Relaxed structures: Cd3SbBr3

Biaxial strain was applied to Cd3SbBr3 in the (111) plane. Positive strain is tensile. Indices refer to the conventional cell of the ordered crystal (Pm-3m). The atoms and the rest of the lattice relaxed, so that the only stress is the imposed one.

Cd3SbBr3 (Pm-3m), relaxed in N12 (VASP):
{"group": "Pm-3m", "cell": {"a": 5.821}, "sites": [["Br", "3d", 0, 0, 0.5], ["Cd", "3c", 0, 0.5, 0.5], ["Sb", "1b", 0.5, 0.5, 0.5]]}

Cd3SbBr3 (Pm-3m), relaxed in WC (GPAW):
{"group": "Pm-3m", "cell": {"a": 5.769}, "sites": [["Br", "3d", 0, 0, 0.5], ["Cd", "3c", 0, 0.5, 0.5], ["Sb", "1b", 0.5, 0.5, 0.5]]}

Cd3SbBr3 (Pm-3m), -1.2% biaxial strain in the (111) plane, relaxed in r2SCAN (VASP):
{"group": "R-3m", "cell": {"a": 8.165, "c": 10.251}, "sites": [["Br", "9d", 0, 0.5, 0.5], ["Cd", "9e", 0, 0.5, 0], ["Sb", "3b", 0, 0, 0.5]]}

Cd3SbBr3 (Pm-3m), -1.2% biaxial strain in the (111) plane, relaxed in PBEsol (VASP):
{"group": "R-3m", "cell": {"a": 8.075, "c": 10.155}, "sites": [["Br", "9d", 0, 0.5, 0.5], ["Cd", "9e", 0, 0.5, 0], ["Sb", "3b", 0, 0, 0.5]]}

Cd3SbBr3 (Pm-3m), -2.4% biaxial strain in the (111) plane, relaxed in r2SCAN (VASP):
{"group": "R-3m", "cell": {"a": 8.066, "c": 10.383}, "sites": [["Br", "9d", 0, 0.5, 0.5], ["Cd", "9e", 0, 0.5, 0], ["Sb", "3b", 0, 0, 0.5]]}

Cd3SbBr3 (Pm-3m), -2.4% biaxial strain in the (111) plane, relaxed in PBEsol (VASP):
{"group": "R-3m", "cell": {"a": 7.977, "c": 10.3}, "sites": [["Br", "9d", 0, 0.5, 0.5], ["Cd", "9e", 0, 0.5, 0], ["Sb", "3b", 0, 0, 0.5]]}

Cd3SbBr3 (Pm-3m), -3.6% biaxial strain in the (111) plane, relaxed in r2SCAN (VASP):
{"group": "R-3m", "cell": {"a": 7.966, "c": 10.516}, "sites": [["Br", "9d", 0, 0.5, 0.5], ["Cd", "9e", 0, 0.5, 0], ["Sb", "3b", 0, 0, 0.5]]}

Cd3SbBr3 (Pm-3m), -3.6% biaxial strain in the (111) plane, relaxed in PBEsol (VASP):
{"group": "R-3m", "cell": {"a": 7.879, "c": 10.449}, "sites": [["Br", "9d", 0, 0.5, 0.5], ["Cd", "9e", 0, 0.5, 0], ["Sb", "3b", 0, 0, 0.5]]}

Cd3SbBr3 (Pm-3m), -3.6% biaxial strain in the (111) plane, relaxed in N12 (VASP):
{"group": "R-3m", "cell": {"a": 7.936, "c": 10.509}, "sites": [["Br", "9d", 0, 0.5, 0.5], ["Cd", "9e", 0, 0.5, 0], ["Sb", "3b", 0, 0, 0.5]]}

Cd3SbBr3 (Pm-3m), -3.6% biaxial strain in the (111) plane, relaxed in WC (GPAW):
{"group": "R-3m", "cell": {"a": 7.865, "c": 10.427}, "sites": [["Br", "9d", 0, 0.5, 0.5], ["Cd", "9e", 0, 0.5, 0], ["Sb", "3b", 0, 0, 0.5]]}

Cd3SbBr3 (Pm-3m), -3.6% biaxial strain in the (111) plane, relaxed in SCAN (VASP):
{"group": "R-3m", "cell": {"a": 7.925, "c": 10.471}, "sites": [["Br", "9d", 0, 0.5, 0.5], ["Cd", "9e", 0, 0.5, 0], ["Sb", "3b", 0, 0, 0.5]]}

Cd3SbBr3 (Pm-3m), -3.6% biaxial strain in the (111) plane, other dimensions held, relaxed in r2SCAN (VASP):
{"group": "R-3m", "cell": {"a": 7.966, "c": 10.121}, "sites": [["Br", "9d", 0, 0.5, 0.5], ["Cd", "9e", 0, 0.5, 0], ["Sb", "3b", 0, 0, 0.5]]}

Cd3SbBr3 (Pm-3m), -3.6% biaxial strain in the (111) plane, other dimensions held, relaxed in PBEsol (VASP):
{"group": "R-3m", "cell": {"a": 7.879, "c": 10.01}, "sites": [["Br", "9d", 0, 0.5, 0.5], ["Cd", "9e", 0, 0.5, 0], ["Sb", "3b", 0, 0, 0.5]]}
